Relaxed structures: Im-3m Nb(100) on Fm-3m HfC(100)

1 cell of Nb(100) on 1 of HfC(100), with [010] along [011]; the film is strained by −0.6% and −0.6% in the plane and +0.8% along its normal. The learned potential PET-MAD placed the film on the substrate, for up to three pairs of terminations. DFT then relaxed up to 6 Å on each side of the interface, with the rest of the substrate held and the rest of the film rigid, and the same atoms of each slab alone.

The interface (C5Hf5Nb7), relaxed in r2SCAN+rVV10:
17
Lattice="3.2753 0 0 0 3.2753 0 0 0 34.56" pbc="T T F"
C 1.636 1.635 6.747
Hf 3.275 0 6.828
C 3.273 3.273 9.032
Hf 1.638 1.639 9.086
Hf 0 0 11.364
C 1.638 1.638 11.364
C 0.001 0 13.701
Hf 1.639 1.638 13.657
Hf 0.002 0 15.93
C 1.64 1.638 16.029
Nb 1.643 1.637 18.179
Nb 0.013 3.272 19.742
Nb 1.663 1.631 21.407
Nb 0.04 3.264 23.074
Nb 1.678 1.626 24.747
Nb 0.039 3.261 26.414
Nb 1.675 1.62 27.896

The strained slab of Im-3m Nb(100) alone (Nb7), relaxed in r2SCAN+rVV10:
7
Lattice="3.2753 0 0 0 3.2753 0 0 0 23.04" pbc="T T F"
Nb 1.679 1.622 6.717
Nb 0.041 3.262 8.187
Nb 1.679 1.625 9.848
Nb 0.044 3.265 11.517
Nb 1.682 1.628 13.19
Nb 0.042 3.262 14.857
Nb 1.678 1.621 16.34
